Relaxed structures from a DFT study of S on Rh's site at the top of the slip by 1/6[11-2] on (111) in Rh (Fm-3m)

They can include metastable forms and reference structures, such as a clean host or a free molecule. Learned potentials proposed many of the starting structures, and made any amorphous part.

A guest at one site (Rh119S), relaxed in r2SCAN with the slip held:
120
Lattice="8.0634 -4.6554 0 0 9.3109 0 -0.5913 1.2104 22.0072" pbc="T T T"
Rh 2.687 3.103 1.025
Rh 5.381 -1.548 1.072
Rh 1.35 0.772 1.061
Rh 4.024 0.773 1.062
Rh 6.723 0.774 1.07
Rh 0.006 3.091 1.064
Rh 5.37 3.091 1.066
Rh 1.347 5.437 1.074
Rh 4.029 5.436 1.074
Rh 6.716 5.43 1.069
Rh -0.004 7.763 1.072
Rh 2.688 7.777 1.076
Rh -0.007 1.498 3.245
Rh 5.382 1.497 3.247
Rh 4.039 -0.819 3.257
Rh 6.734 -0.792 3.266
Rh 1.341 3.842 3.252
Rh 4.034 3.842 3.254
Rh 6.705 3.863 3.265
Rh 0 6.182 3.271
Rh 2.688 6.189 3.27
Rh 5.377 6.18 3.271
Rh 1.336 8.492 3.255
S 2.689 1.926 3.657
Rh 2.688 -0.019 5.445
Rh 6.72 -2.325 5.468
Rh 5.372 -0.011 5.452
Rh 1.321 2.329 5.498
Rh 4.056 2.328 5.498
Rh 6.72 2.33 5.468
Rh -0.01 4.663 5.475
Rh 2.687 4.676 5.478
Rh 5.384 4.662 5.476
Rh 1.344 6.984 5.465
Rh 4.032 6.982 5.466
Rh 0.003 9.301 5.452
Rh 5.374 -1.553 7.658
Rh 1.344 0.777 7.662
Rh 4.033 0.775 7.662
Rh 6.716 0.776 7.658
Rh -0.012 3.11 7.682
Rh 2.689 3.105 7.683
Rh 5.388 3.112 7.683
Rh 1.342 5.427 7.659
Rh 4.033 5.427 7.66
Rh 6.723 5.431 7.658
Rh 0.002 7.757 7.658
Rh 2.686 7.754 7.664
Rh 4.03 -0.778 9.842
Rh 0.001 1.549 9.845
Rh 2.689 1.548 9.848
Rh 5.375 1.549 9.844
Rh 1.343 3.881 9.847
Rh 4.034 3.881 9.848
Rh -0.001 6.208 9.845
Rh 2.688 6.213 9.837
Rh 5.379 6.208 9.844
Rh 1.343 8.534 9.843
Rh 6.716 -0.771 9.853
Rh 6.721 3.88 9.853
Rh 4.784 -1.893 12.122
Rh 7.472 -1.894 12.126
Rh 0.752 0.433 12.122
Rh 3.441 0.433 12.123
Rh 6.129 0.434 12.125
Rh 2.096 2.761 12.124
Rh 4.785 2.764 12.124
Rh 7.473 2.761 12.126
Rh 0.752 5.092 12.123
Rh 3.441 5.091 12.12
Rh 6.128 5.09 12.126
Rh 2.097 7.418 12.124
Rh 7.472 -3.445 14.307
Rh 3.44 -1.118 14.307
Rh 6.128 -1.117 14.308
Rh 2.096 1.21 14.303
Rh 4.784 1.211 14.306
Rh 7.471 1.21 14.306
Rh 0.754 3.538 14.303
Rh 3.439 3.537 14.303
Rh 6.129 3.538 14.307
Rh 2.097 5.866 14.304
Rh 4.785 5.867 14.305
Rh 0.753 8.194 14.307
Rh 6.127 -2.67 16.495
Rh 2.097 -0.343 16.496
Rh 4.786 -0.341 16.496
Rh 7.471 -0.341 16.497
Rh 0.754 1.986 16.494
Rh 3.439 1.987 16.494
Rh 6.13 1.985 16.495
Rh 2.097 4.315 16.492
Rh 4.786 4.314 16.495
Rh 7.471 4.314 16.497
Rh 0.754 6.642 16.496
Rh 3.44 6.642 16.495
Rh 4.784 -1.893 18.69
Rh 7.472 -1.893 18.684
Rh 0.754 0.432 18.685
Rh 3.439 0.432 18.685
Rh 6.123 0.438 18.7
Rh 2.097 2.762 18.687
Rh 4.784 2.763 18.685
Rh 7.472 2.762 18.691
Rh 0.752 5.09 18.683
Rh 3.441 5.09 18.683
Rh 6.134 5.094 18.699
Rh 2.097 7.415 18.698
Rh 7.468 -3.448 20.877
Rh 3.442 -1.114 20.888
Rh 6.13 -1.121 20.883
Rh 2.097 1.213 20.88
Rh 4.788 1.209 20.878
Rh 7.477 1.21 20.885
Rh 0.754 3.537 20.875
Rh 3.439 3.537 20.875
Rh 6.126 3.535 20.883
Rh 2.097 5.873 20.873
Rh 4.78 5.865 20.885
Rh 0.751 8.196 20.887

A guest at one site (Rh119S), relaxed in r2SCAN with the slip held:
120
Lattice="8.0634 -4.6554 0 0 9.3109 0 -0.5913 1.2104 22.0072" pbc="T T T"
Rh 4.037 0.724 1.043
Rh 0 3.067 1.049
Rh 6.717 5.38 1.042
Rh 5.391 -1.568 1.062
Rh 6.721 0.751 1.066
Rh 2.687 3.064 1.05
Rh 5.362 3.088 1.062
Rh 1.344 5.414 1.066
Rh 4.031 5.405 1.067
Rh -0.007 7.72 1.051
Rh 2.698 7.718 1.052
S 1.337 1.135 1.468
Rh 4.029 -0.787 3.248
Rh 6.722 3.868 3.248
Rh 1.344 8.518 3.239
Rh 6.709 -0.769 3.271
Rh -0.025 1.555 3.297
Rh 2.715 1.555 3.295
Rh 5.377 1.553 3.264
Rh 1.344 3.901 3.273
Rh 4.04 3.885 3.271
Rh 0 6.207 3.261
Rh 2.688 6.205 3.261
Rh 5.374 6.209 3.263
Rh 6.707 -2.32 5.483
Rh 2.689 0 5.462
Rh 5.372 0 5.458
Rh 1.344 2.328 5.483
Rh 4.043 2.336 5.485
Rh 6.722 2.326 5.458
Rh -0.001 4.652 5.459
Rh 2.69 4.651 5.46
Rh 5.38 4.655 5.457
Rh 1.344 6.979 5.463
Rh 4.03 6.982 5.458
Rh -0.001 9.311 5.464
Rh 1.344 5.435 7.647
Rh 5.369 -1.55 7.66
Rh 1.345 0.772 7.654
Rh 4.032 0.774 7.653
Rh 6.719 0.776 7.653
Rh -0.002 3.104 7.655
Rh 2.69 3.104 7.657
Rh 5.383 3.106 7.66
Rh 4.032 5.431 7.653
Rh 6.719 5.43 7.653
Rh -0.001 7.758 7.651
Rh 2.687 7.758 7.65
Rh 4.031 -0.779 9.833
Rh 6.719 -0.775 9.836
Rh 0.003 1.553 9.835
Rh 2.688 1.552 9.834
Rh 5.374 1.552 9.838
Rh 1.342 3.882 9.83
Rh 4.033 3.88 9.838
Rh 6.719 3.88 9.833
Rh 0.001 6.206 9.836
Rh 2.688 6.207 9.835
Rh 5.376 6.207 9.838
Rh 1.343 8.535 9.833
Rh 4.784 -1.892 12.115
Rh 7.472 -1.895 12.11
Rh 0.75 0.434 12.109
Rh 3.441 0.435 12.113
Rh 6.129 0.435 12.116
Rh 2.098 2.761 12.111
Rh 4.784 2.763 12.116
Rh 7.473 2.761 12.114
Rh 0.752 5.09 12.112
Rh 3.439 5.09 12.114
Rh 6.128 5.089 12.114
Rh 2.098 7.419 12.113
Rh 7.472 -3.446 14.293
Rh 3.442 -1.117 14.296
Rh 6.126 -1.116 14.297
Rh 2.096 1.211 14.294
Rh 4.786 1.209 14.295
Rh 7.473 1.211 14.296
Rh 0.753 3.538 14.291
Rh 3.443 3.539 14.297
Rh 6.127 3.539 14.296
Rh 2.096 5.867 14.294
Rh 4.783 5.865 14.295
Rh 0.753 8.192 14.295
Rh 6.129 -2.669 16.48
Rh 2.095 -0.343 16.481
Rh 4.779 -0.338 16.495
Rh 7.472 -0.342 16.479
Rh 0.752 1.986 16.483
Rh 3.44 1.987 16.48
Rh 6.129 1.986 16.487
Rh 2.097 4.314 16.478
Rh 4.789 4.317 16.495
Rh 7.474 4.312 16.48
Rh 0.753 6.638 16.494
Rh 3.44 6.642 16.486
Rh 4.787 -1.897 18.68
Rh 7.473 -1.895 18.671
Rh 0.752 0.437 18.676
Rh 3.445 0.432 18.674
Rh 6.133 0.434 18.682
Rh 2.095 2.76 18.671
Rh 4.782 2.759 18.68
Rh 7.471 2.766 18.684
Rh 0.753 5.098 18.669
Rh 3.436 5.089 18.681
Rh 6.124 5.087 18.672
Rh 2.099 7.421 18.685
Rh 0.752 3.537 20.829
Rh 7.478 -3.448 20.863
Rh 3.446 -1.115 20.876
Rh 6.134 -1.129 20.869
Rh 2.09 1.21 20.866
Rh 4.788 1.208 20.875
Rh 7.474 1.215 20.878
Rh 3.435 3.525 20.87
Rh 6.123 3.542 20.875
Rh 2.094 5.869 20.878
Rh 4.781 5.864 20.874
Rh 0.753 8.211 20.88
